Relaxed structures from a DFT study of these cases:
- Hf on Ga's site near the interface of amorphous HfO2 on amorphous InGa3Zn2O8
- Hf on Ga's site with added H near the interface of amorphous HfO2 on amorphous InGa3Zn2O8

They can include metastable forms and reference structures, such as a clean host or a free molecule. Learned potentials proposed many of the starting structures, and made any amorphous part.

A periodic cell (Ga29Hf41In10O160Zn20, net moment 1 μB), relaxed in r2SCAN:
260
Lattice="11 0 0 0 11 0 0 0 25.96" pbc="T T T"
O 6.315 8.388 -0.002
Ga 0.874 4.866 0.187
O 0.639 1.342 0.367
Ga 1.828 9.359 0.542
O 4.532 5.751 0.712
O 4.29 10.989 0.651
O 0.587 8.022 0.786
O 10.277 5.841 0.949
O 3.468 8.462 0.902
Zn 4.777 1.892 0.978
In 9.749 2.44 1.093
O 7.698 9.972 1.325
Zn 7.294 0.863 1.726
O 1.842 5.504 1.678
O 7.197 5.871 1.703
Zn 7.096 7.977 1.791
In 9.784 9.828 1.849
O 1.03 10.355 1.924
Ga 1.409 1.286 2.121
O 6.238 2.612 2.126
Zn 5.74 4.568 2.063
Ga 4.513 9.767 2.087
O 3.161 2.021 2.158
Ga 0.52 6.777 2.268
O 9.06 7.795 2.329
O 0.599 3.029 2.392
O 9.343 0.871 2.484
Ga 8.911 5.607 2.524
In 3.485 6.758 2.451
O 8.912 3.724 2.551
Zn 2.629 3.832 2.683
O 5.253 8.07 2.844
O 5.779 0.047 2.981
O 1.722 7.854 3.157
O 4.263 4.861 3.337
O 3.344 10.163 3.462
Zn 7.567 2.868 3.618
O 10.604 5.8 3.563
Zn 4.075 1.004 3.679
Ga 1.507 9.661 3.729
Ga 0.178 4.07 3.897
O 10.323 9.639 4.011
O 1.182 0.749 4.051
O 8.181 6.044 4.279
In 10.097 0.801 4.525
In 9.084 7.931 4.503
Ga 6.763 10.631 4.462
O 1.916 4.282 4.57
Ga 5.489 7.839 4.696
O 7.123 8.864 4.684
O 3.525 6.861 4.822
O 8.04 0.94 4.971
O 10.257 2.972 5.058
O 6.644 3.554 5.101
Ga 3.537 4.999 5.124
O 3.722 1.993 5.225
Ga 7.266 5.177 5.577
O 1.625 9.288 5.592
O 5.917 6.4 5.731
O 5.87 0.22 5.969
In 1.937 1.282 5.977
Ga 2.786 7.992 6.053
Zn 5.136 2.837 6.157
O 4.589 8.665 6.317
O 9.739 7.879 6.483
O 10.86 0.356 6.592
Zn 10.992 9.329 6.644
Ga 7.453 1.031 6.793
Ga 10.473 3.373 6.836
O 4.087 4.452 6.819
Ga 4.743 10.349 7.1
O 1.183 2.773 7.282
O 7.988 5.179 7.305
O 3.03 0 7.358
O 10.564 5.132 7.356
Zn 5.672 7.243 7.408
O 6.371 2.296 7.587
O 2.094 7.295 7.618
O 9.169 2.312 7.658
Ga 9.175 6.599 7.68
Zn 1.285 5.546 7.839
O 8.339 10.721 7.837
Ga 9.947 0.61 8.256
O 7.382 7.634 8.3
O 5.781 10.403 8.607
In 7.747 3.579 8.706
Ga 4.298 4.54 8.722
O 0.368 9.762 8.652
O 4.551 6.57 8.842
Ga 2.201 10.186 8.802
Zn 1.932 2.312 8.929
Ga 7.426 9.403 8.928
Zn 5.526 1.438 9.214
O 3.872 2.731 9.173
O 2.461 5.272 9.424
O 10.053 6.976 9.352
Ga 2.839 7.281 9.388
O 3.499 9.059 9.472
O 6.049 4.56 9.595
O 2.087 0.543 9.984
O 9.945 0.942 10.114
O 7.246 1.977 10.086
Ga 10.7 8.728 10.059
In 6.246 6.614 10.167
O 8.884 9.337 10.271
O 6.355 8.813 10.543
O 8.889 4.198 10.6
O 1.362 7.744 10.554
O 1.246 2.779 10.703
Ga 4.77 9.806 10.706
O 4.952 0.613 10.894
Ga 1.939 4.463 11.046
Ga 8.307 0.806 11.051
Hf 9.671 6.029 11.059
Zn 0.593 0.39 11.153
In 3.373 1.841 11.269
O 7.931 6.835 11.348
Zn 7.209 3.391 11.54
O 0.309 4.976 11.608
O 3.538 3.906 11.724
O 4.989 6.63 11.842
Ga 7.827 8.768 11.819
O 0.129 9.536 11.904
In 10.28 2.986 12.001
O 7.624 10.615 12.301
O 4.305 9.217 12.378
O 8.304 2.013 12.53
Ga 1.179 7.963 12.455
Ga 4.655 5.034 12.557
O 10.934 1.169 12.811
O 10.472 7.028 12.756
O 6.184 4.079 12.913
O 2.744 0.824 12.952
O 2.187 6.38 12.966
Zn 5.581 7.979 13.184
O 1.29 3.526 13.451
O 7.496 8.158 13.542
Zn 10.291 10.379 13.471
O 9.71 4.237 13.646
Zn 3.384 10.117 13.694
Hf 0.452 5.359 13.781
Hf 7.331 0.805 14.1
Hf 1.48 1.736 14.194
O 1.895 8.584 14.179
O 4.369 5.25 14.427
O 5.627 2.025 14.721
Zn 8.446 6.883 14.653
Hf 3.15 6.908 14.778
O 8.865 10.687 14.76
Hf 5.872 4.029 14.988
O 4.855 7.985 14.992
O 0.491 10.907 15.114
O 8.335 2.171 15.338
O 7.501 5.122 15.313
O 6.045 10.616 15.273
O 1.722 5.553 15.419
O 10.174 5.943 15.439
O 2.889 2.313 15.571
O 3.226 10.543 15.557
O 0.089 2.367 15.656
Hf 9.297 4.015 15.728
Hf 9.83 0.88 16.13
Hf 4.554 0.961 16.143
Hf 1.465 9.489 16.21
O 7.809 7.682 16.348
Hf 6.12 8.879 16.451
O 2.583 7.675 16.647
O 10.901 8.111 16.712
O 5.562 4.052 16.978
O 10.983 4.191 17.09
Hf 0.689 6.247 17.061
Hf 1.798 3.06 17.161
O 10.153 10.416 17.513
O 5.935 1.27 17.599
O 8.475 4.407 17.567
O 5.386 7.251 17.58
Hf 6.875 5.759 17.775
Hf 9.107 8.521 17.781
O 7.494 9.779 17.84
O 9.44 1.883 17.9
O 3.503 1.993 17.94
O 4.915 9.798 17.898
O 2.154 10.112 17.927
O 2.204 4.87 18.048
O 1.007 1.788 18.48
Hf 3.626 8.158 18.456
Hf 5.31 2.943 18.759
O 8.21 6.919 18.786
Hf 10.006 3.708 18.887
O 10.732 5.839 18.889
O 1.621 7.585 19.019
Hf 6.403 0.011 19.216
Hf 10.068 0.466 19.261
Hf 2.683 0.558 19.328
O 6.044 4.907 19.366
O 10.114 8.512 19.56
O 3.798 6.55 19.712
O 6.921 2.172 19.776
Hf 1.759 5.684 19.928
O 4.641 0.962 19.994
O 3.254 9.493 20.11
O 8.352 10.854 20.117
O 8.789 4.574 20.199
O 0.776 10.863 20.194
O 0.686 3.946 20.284
O 4.25 3.483 20.423
O 9.839 2.139 20.464
Hf 9.46 6.531 20.462
Hf 0.947 8.836 20.549
O 6.148 9.78 20.923
O 2.366 1.697 21.1
Hf 4.742 5.372 21.16
Hf 7.632 3.278 21.308
O 0.4 6.837 21.281
O 8.085 7.73 21.353
Hf 0.546 2.347 21.532
O 2.64 5.592 21.745
Hf 8.104 9.671 21.821
Hf 4.377 9.079 21.866
O 10.282 9.529 21.936
Hf 4.226 2.049 21.988
O 6.64 4.926 21.956
O 5.311 7.213 22.02
O 2.291 8.462 22.152
O 9.132 5.692 22.433
O 6.243 2.156 22.494
O 4.224 10.997 22.511
O 4.254 4.001 22.891
Hf 7.242 6.695 22.942
O 8.71 2.834 22.96
O 0.471 3.518 23.124
Hf 1.637 6.781 23.081
O 0.438 0.965 23.216
O 7.214 8.73 23.5
O 8.679 10.791 23.502
Hf 10.676 10.183 23.759
Hf 9.643 4.422 23.901
O 0.31 8.221 23.95
O 3.169 1.742 24.01
O 4.291 8.951 24.011
Hf 7.115 2.206 24.412
O 3.12 6.383 24.392
O 0.319 5.811 24.512
O 5.811 5.977 24.452
Hf 3.923 10.888 24.552
O 6.072 0.324 24.679
Hf 1.272 2.208 24.658
O 8.511 6.537 24.702
Hf 4.152 4.497 24.782
O 1.92 10.301 24.939
O 8.027 3.931 25.085
Hf 7.503 9.98 25.162
Hf 4.651 7.475 25.349
O 5.425 3.01 25.391
Hf 10.197 7.38 25.401
O 10.68 3.51 25.527
O 2.335 3.847 25.46
O 9.612 9.425 25.518
Zn 7.203 5.502 25.807
O 8.218 1.274 25.881

A periodic cell (Ga29Hf41In10O160Zn20, net moment 1 μB), relaxed in r2SCAN:
260
Lattice="11 0 0 0 11 0 0 0 25.96" pbc="T T T"
O 6.301 8.368 -0.002
Ga 0.867 4.839 0.18
O 0.625 1.299 0.33
Ga 1.831 9.319 0.522
O 4.29 10.956 0.643
O 4.529 5.726 0.713
O 0.576 7.994 0.787
O 10.276 5.803 0.942
O 3.466 8.429 0.903
Zn 4.785 1.861 0.954
In 9.748 2.407 1.079
O 7.689 9.937 1.321
Zn 7.292 0.829 1.715
O 1.842 5.465 1.674
O 7.184 5.825 1.708
Zn 7.089 7.932 1.771
In 9.79 9.79 1.798
O 1.048 10.325 1.897
Ga 1.408 1.245 2.085
O 3.161 1.981 2.134
O 6.229 2.57 2.125
Zn 5.732 4.527 2.091
Ga 4.508 9.731 2.076
Ga 0.522 6.733 2.263
O 9.053 7.744 2.283
O 0.589 2.977 2.353
O 9.338 0.823 2.454
O 8.907 3.684 2.541
Ga 8.912 5.565 2.507
In 3.485 6.712 2.466
Zn 2.63 3.792 2.65
O 5.239 8.029 2.857
O 5.78 0.009 2.975
O 1.727 7.813 3.142
O 4.243 4.83 3.35
O 10.613 5.734 3.55
O 3.35 10.127 3.456
Zn 4.081 0.984 3.641
Zn 7.585 2.804 3.614
Ga 1.517 9.614 3.707
Ga 0.176 3.998 3.885
O 10.338 9.58 3.93
O 1.187 0.681 4.025
O 8.188 6.027 4.263
In 9.088 7.917 4.449
Ga 6.778 10.62 4.447
In 10.096 0.701 4.482
O 1.927 4.089 4.544
Ga 5.511 7.847 4.695
O 7.143 8.852 4.668
O 3.413 6.762 4.886
O 8.046 0.934 4.95
O 10.269 2.825 4.989
O 6.603 3.532 5.044
Ga 3.463 4.926 5.149
O 3.772 1.842 5.273
Ga 7.227 5.151 5.517
O 1.626 9.261 5.582
O 5.886 6.375 5.696
In 1.944 1.148 5.935
O 5.946 0.163 5.998
Ga 2.725 7.924 6.097
Zn 5.137 2.816 6.155
O 4.547 8.641 6.269
O 9.758 7.827 6.421
O 10.739 0.194 6.544
Zn 0.048 9.225 6.717
Ga 7.508 1.05 6.789
Ga 10.556 3.205 6.755
O 4.09 4.403 6.837
O 10.844 5.006 6.822
Ga 4.697 10.348 7.003
O 8.078 5.105 7.187
O 1.143 2.467 7.329
Ga 9.498 6.271 7.327
Zn 5.497 7.144 7.376
O 3.017 10.962 7.363
O 6.413 2.311 7.567
O 9.2 2.238 7.65
O 2.023 7.365 7.717
O 8.26 10.677 7.93
Ga 9.96 0.513 8.239
Zn 1.036 5.66 8.15
O 7.099 7.646 8.335
O 5.586 10.428 8.612
In 7.813 3.614 8.694
Ga 4.267 4.546 8.748
O 0.501 9.85 8.693
Ga 7.167 9.408 8.784
O 4.462 6.523 8.883
Ga 2.331 10.254 8.905
Zn 1.995 2.365 8.979
O 10.276 6.37 8.99
Zn 5.588 1.455 9.19
O 3.92 2.738 9.232
O 2.365 5.257 9.532
Ga 2.788 7.271 9.477
O 6.066 4.565 9.564
O 3.497 9.04 9.665
O 7.322 2.002 10.036
O 2.269 0.639 10.077
O 9.941 0.599 10.115
In 6.257 6.631 10.136
Ga 10.993 9.125 10.312
O 9.335 8.462 10.516
O 0.977 2.828 10.614
O 8.86 4.274 10.576
O 1.269 7.729 10.627
O 6.571 9.002 10.583
Ga 4.86 9.846 10.768
Hf 9.737 6.336 10.894
O 5.184 0.65 10.98
Ga 8.316 0.867 11.065
Zn 0.709 0.785 11.2
Ga 1.794 4.406 11.169
In 3.618 1.882 11.341
O 7.863 6.636 11.417
Zn 7.153 3.548 11.463
O 0.184 5.119 11.635
O 3.486 3.939 11.712
O 4.943 6.727 11.789
Ga 7.986 8.634 11.867
In 10.093 3.18 12.002
O 0.433 9.792 12.03
O 8.193 10.5 12.301
O 8.102 2.046 12.545
Ga 4.573 5.136 12.531
O 4.425 9.354 12.463
Ga 1.196 8.056 12.567
O 10.81 1.376 12.826
O 10.496 7.189 12.845
O 2.716 0.93 12.941
O 6.083 4.131 12.868
O 2.191 6.461 13.01
Zn 5.59 7.997 13.213
O 1.3 3.671 13.344
Zn 10.112 10.545 13.311
O 7.49 8.139 13.565
O 9.68 4.289 13.731
Zn 3.361 10.209 13.717
Hf 0.377 5.48 13.797
Hf 7.351 0.885 14.178
Hf 1.429 1.887 14.152
O 1.949 8.663 14.25
O 4.342 5.314 14.413
O 5.631 2.082 14.713
Zn 8.435 6.891 14.69
Hf 3.143 6.956 14.831
O 8.866 10.732 14.838
Hf 5.849 4.093 14.959
O 4.861 8.017 15.019
O 0.538 0.031 15.116
O 7.475 5.155 15.347
O 6.042 10.668 15.29
O 8.331 2.202 15.371
O 1.678 5.605 15.431
O 2.856 2.392 15.543
O 10.138 5.988 15.499
O 0.062 2.486 15.621
O 3.25 10.6 15.595
Hf 9.308 4.044 15.784
Hf 9.883 0.913 16.133
Hf 4.54 1.041 16.136
Hf 1.438 9.567 16.214
O 7.782 7.712 16.37
Hf 6.11 8.927 16.471
O 2.566 7.711 16.682
O 10.902 8.153 16.709
O 5.529 4.073 16.953
O 10.983 4.231 17.136
Hf 0.694 6.301 17.095
Hf 1.798 3.111 17.165
O 10.217 10.443 17.504
O 5.924 1.293 17.599
O 8.457 4.423 17.601
O 5.37 7.277 17.585
Hf 6.867 5.796 17.759
Hf 9.107 8.549 17.778
O 7.521 9.832 17.838
O 9.45 1.905 17.902
O 3.503 2.026 17.921
O 2.173 10.124 17.94
O 4.941 9.805 17.964
O 2.214 4.91 18.059
O 1.018 1.804 18.456
Hf 3.616 8.186 18.471
Hf 5.309 2.975 18.747
O 8.213 6.942 18.781
Hf 10.001 3.727 18.91
O 10.726 5.865 18.914
O 1.603 7.602 19.031
Hf 6.391 0.03 19.221
Hf 10.051 0.473 19.261
Hf 2.676 0.581 19.319
O 6.03 4.936 19.35
O 10.104 8.549 19.561
O 3.787 6.583 19.735
O 6.916 2.194 19.768
Hf 1.749 5.702 19.944
O 4.632 0.979 19.991
O 3.228 9.513 20.131
O 8.342 10.874 20.134
O 8.784 4.593 20.221
O 0.764 10.894 20.197
O 0.688 3.95 20.283
O 4.25 3.494 20.418
O 9.834 2.15 20.461
Hf 9.451 6.55 20.47
Hf 0.943 8.86 20.561
O 6.142 9.791 20.931
O 2.366 1.71 21.098
Hf 4.737 5.381 21.156
Hf 7.625 3.282 21.308
O 0.391 6.853 21.291
O 8.07 7.737 21.355
Hf 0.543 2.341 21.526
O 2.633 5.593 21.754
Hf 8.094 9.676 21.824
Hf 4.369 9.077 21.866
O 10.281 9.53 21.941
Hf 4.224 2.049 21.982
O 6.633 4.927 21.952
O 5.31 7.214 22.028
O 2.28 8.465 22.166
O 9.126 5.704 22.448
O 6.242 2.149 22.488
O 4.218 10.994 22.509
O 4.248 3.994 22.887
Hf 7.235 6.692 22.948
O 8.708 2.827 22.954
O 0.464 3.51 23.116
Hf 1.627 6.781 23.086
O 0.439 0.952 23.202
O 7.214 8.724 23.506
O 8.676 10.786 23.509
Hf 10.675 10.174 23.764
Hf 9.636 4.411 23.899
O 3.165 1.73 24.011
O 0.291 8.206 23.954
O 4.292 8.938 24.008
Hf 7.114 2.187 24.402
O 5.801 5.958 24.449
O 3.106 6.369 24.399
O 0.309 5.796 24.512
Hf 3.916 10.873 24.545
Hf 1.265 2.196 24.642
O 6.064 0.312 24.672
O 8.489 6.522 24.721
Hf 4.146 4.479 24.781
O 1.917 10.265 24.921
O 8.025 3.908 25.085
Hf 7.493 9.968 25.163
Hf 4.64 7.455 25.347
O 5.425 2.993 25.382
Hf 10.183 7.355 25.404
O 10.674 3.485 25.515
O 2.33 3.827 25.457
O 9.607 9.41 25.518
Zn 7.178 5.466 25.808
O 8.21 1.247 25.873

A periodic cell (Ga29Hf41In10O160Zn20, charge +1), relaxed in r2SCAN:
260
Lattice="11 0 0 0 11 0 0 0 25.96" pbc="T T T"
O 6.314 8.365 0.005
Ga 0.875 4.854 0.183
O 0.631 1.326 0.373
Ga 1.824 9.349 0.544
O 4.53 5.738 0.716
O 4.299 10.976 0.661
O 0.574 8.02 0.795
O 3.466 8.448 0.906
Zn 4.773 1.882 0.974
O 10.274 5.837 0.952
In 9.748 2.424 1.095
O 7.695 9.95 1.335
Zn 7.289 0.845 1.73
O 1.838 5.492 1.68
O 7.2 5.858 1.707
Zn 7.098 7.962 1.797
In 9.776 9.804 1.861
O 1.021 10.341 1.935
Zn 5.726 4.563 2.041
Ga 1.404 1.272 2.12
O 6.227 2.606 2.139
Ga 4.513 9.754 2.089
O 3.157 2.005 2.163
Ga 0.516 6.764 2.269
O 0.599 3.011 2.401
In 3.48 6.747 2.442
O 9.054 7.776 2.366
O 9.342 0.851 2.494
Ga 8.913 5.606 2.532
O 8.923 3.717 2.559
Zn 2.62 3.82 2.68
O 5.252 8.059 2.848
O 5.784 0.034 2.992
O 1.72 7.838 3.163
O 4.256 4.853 3.337
O 3.344 10.15 3.467
Zn 7.553 2.9 3.608
O 10.607 5.786 3.57
Zn 4.076 0.992 3.675
Ga 1.506 9.646 3.727
Ga 0.171 4.054 3.899
O 10.305 9.618 4.034
O 1.17 0.73 4.058
O 8.19 6.024 4.303
In 10.088 0.782 4.528
In 9.085 7.906 4.547
Ga 6.76 10.622 4.479
O 1.91 4.268 4.575
Ga 5.492 7.83 4.691
O 7.123 8.857 4.706
O 3.529 6.855 4.831
O 8.042 0.92 4.985
O 10.268 2.95 5.068
O 6.674 3.542 5.132
Ga 3.526 4.992 5.116
O 3.709 1.971 5.228
Ga 7.278 5.174 5.612
O 1.616 9.285 5.588
O 5.925 6.4 5.731
O 5.854 0.242 5.964
In 1.924 1.253 5.969
Ga 2.793 8.004 6.042
Zn 5.139 2.813 6.136
O 4.589 8.682 6.302
O 9.741 7.833 6.544
O 10.851 0.316 6.593
Zn 10.994 9.29 6.662
Ga 7.45 1.05 6.796
Ga 10.468 3.353 6.847
O 4.11 4.436 6.788
Ga 4.727 10.366 7.097
O 1.149 2.695 7.291
O 7.975 5.187 7.348
O 10.54 5.103 7.384
Zn 5.686 7.274 7.387
O 3.004 10.993 7.36
O 6.356 2.301 7.6
O 9.14 2.289 7.637
O 2.084 7.358 7.621
Ga 9.161 6.591 7.798
O 8.326 10.715 7.813
Zn 1.183 5.686 7.888
Ga 9.935 0.583 8.237
O 7.376 7.646 8.314
O 5.784 10.432 8.582
In 7.739 3.575 8.729
Ga 4.298 4.558 8.67
O 0.347 9.72 8.666
O 4.552 6.603 8.801
Ga 2.168 10.177 8.809
Zn 1.918 2.295 8.932
Ga 7.412 9.427 8.92
Zn 5.52 1.457 9.218
O 3.843 2.768 9.194
O 2.48 5.295 9.341
Ga 2.875 7.321 9.379
O 3.526 9.098 9.424
O 10.035 6.878 9.496
O 6.015 4.582 9.561
O 2.071 0.547 9.981
O 9.954 0.939 10.076
O 7.224 1.987 10.118
In 6.241 6.633 10.129
Ga 10.67 8.632 10.064
O 8.866 9.352 10.238
O 8.856 4.155 10.544
O 1.435 7.783 10.543
O 6.332 8.855 10.526
O 1.22 2.793 10.709
Ga 4.749 9.834 10.697
O 4.928 0.636 10.873
Ga 1.939 4.487 10.914
Ga 8.341 0.846 11.031
Zn 0.568 0.364 11.135
In 3.361 1.872 11.264
Hf 9.555 5.894 11.334
O 7.888 6.886 11.335
Zn 7.26 3.412 11.603
O 0.41 5.057 11.604
O 3.419 3.923 11.816
O 4.955 6.653 11.782
Ga 7.809 8.81 11.777
O 0.096 9.528 11.842
In 10.36 2.989 12.102
O 7.66 10.664 12.295
Ga 1.2 8.013 12.437
O 4.278 9.226 12.356
O 8.393 2.037 12.532
Ga 4.619 5.066 12.509
O 0.009 1.129 12.829
O 10.5 7.129 12.799
O 6.122 4.082 12.901
O 2.846 0.877 12.972
O 2.177 6.435 12.989
Zn 5.564 7.986 13.147
O 9.497 4.647 13.243
Zn 10.243 10.344 13.435
O 7.472 8.222 13.505
O 0.893 3.434 13.726
Zn 3.435 10.133 13.718
Hf 0.476 5.42 13.757
Hf 7.396 0.835 14.094
O 1.934 8.647 14.171
Hf 1.559 1.595 14.298
O 4.327 5.345 14.37
Zn 8.494 7.015 14.596
O 5.773 2.078 14.741
Hf 3.139 6.992 14.778
O 8.838 10.687 14.809
Hf 5.738 4.081 14.989
O 4.847 8.075 14.966
O 0.409 10.767 14.997
O 8.594 2.251 15.246
O 6.017 10.657 15.241
O 7.368 5.191 15.328
O 1.716 5.625 15.401
O 10.134 5.98 15.362
O 3.069 2.522 15.486
O 3.081 10.778 15.508
Hf 9.127 4.189 15.702
Hf 4.58 1.045 16.111
O 0.55 1.939 16.053
Hf 9.889 0.858 16.167
Hf 1.42 9.5 16.23
O 7.829 7.739 16.303
Hf 6.13 8.921 16.427
O 2.587 7.745 16.647
O 10.888 8.095 16.706
O 10.931 4.139 16.927
O 5.509 4.048 16.985
Hf 0.662 6.218 17.035
Hf 1.873 3.046 17.17
O 8.44 4.4 17.532
O 5.386 7.263 17.541
O 10.201 10.403 17.537
O 5.95 1.282 17.596
Hf 6.815 5.775 17.779
Hf 9.101 8.523 17.78
O 7.505 9.804 17.834
O 3.507 1.941 17.899
O 9.458 1.852 17.922
O 4.919 9.799 17.884
O 2.14 10.159 17.921
O 2.136 4.905 18.028
Hf 3.619 8.18 18.459
O 1.053 1.946 18.686
Hf 5.314 2.932 18.778
Hf 10.063 3.684 18.848
O 10.706 5.807 18.833
O 8.186 6.914 18.758
O 1.609 7.602 19.022
Hf 6.391 0.006 19.215
Hf 10.043 0.46 19.308
Hf 2.661 0.58 19.346
O 6.016 4.908 19.359
O 10.096 8.485 19.562
O 3.794 6.551 19.692
O 6.921 2.17 19.788
Hf 1.749 5.709 19.926
O 4.638 0.972 19.987
O 8.785 4.54 20.124
O 3.253 9.499 20.109
O 8.332 10.845 20.134
O 0.764 10.855 20.2
O 0.641 4.012 20.34
O 4.219 3.476 20.411
Hf 9.445 6.493 20.438
O 9.823 2.142 20.486
Hf 0.926 8.831 20.556
O 6.137 9.758 20.911
O 2.377 1.673 21.16
Hf 4.734 5.363 21.152
Hf 7.679 3.262 21.31
O 0.382 6.827 21.269
O 8.089 7.698 21.351
Hf 0.561 2.363 21.518
O 2.643 5.599 21.736
Hf 8.087 9.641 21.827
O 6.638 4.904 21.93
Hf 4.37 9.069 21.865
O 10.264 9.522 21.933
Hf 4.24 2.042 21.998
O 5.306 7.196 22.017
O 2.282 8.451 22.146
O 9.118 5.624 22.396
O 6.259 2.15 22.497
O 4.24 10.986 22.518
O 4.255 3.993 22.886
Hf 7.235 6.66 22.928
O 8.72 2.806 22.985
O 0.482 3.503 23.136
Hf 1.635 6.771 23.079
O 0.427 0.956 23.217
O 7.207 8.701 23.501
O 8.663 10.771 23.507
Hf 10.659 10.181 23.755
Hf 9.645 4.407 23.907
O 0.31 8.217 23.947
O 3.181 1.732 24.026
O 4.286 8.936 24.012
Hf 7.122 2.191 24.415
O 3.115 6.368 24.393
O 0.321 5.803 24.512
O 5.812 5.96 24.453
Hf 3.93 10.877 24.556
O 6.075 0.31 24.69
Hf 1.273 2.187 24.657
O 8.527 6.505 24.674
Hf 4.149 4.478 24.778
O 1.926 10.299 24.951
O 8.028 3.917 25.094
Hf 7.496 9.955 25.165
Hf 4.649 7.46 25.342
O 5.426 3.001 25.4
Hf 10.199 7.37 25.394
O 10.682 3.498 25.535
O 2.336 3.832 25.468
O 9.603 9.409 25.523
Zn 7.212 5.497 25.805
O 8.216 1.264 25.902
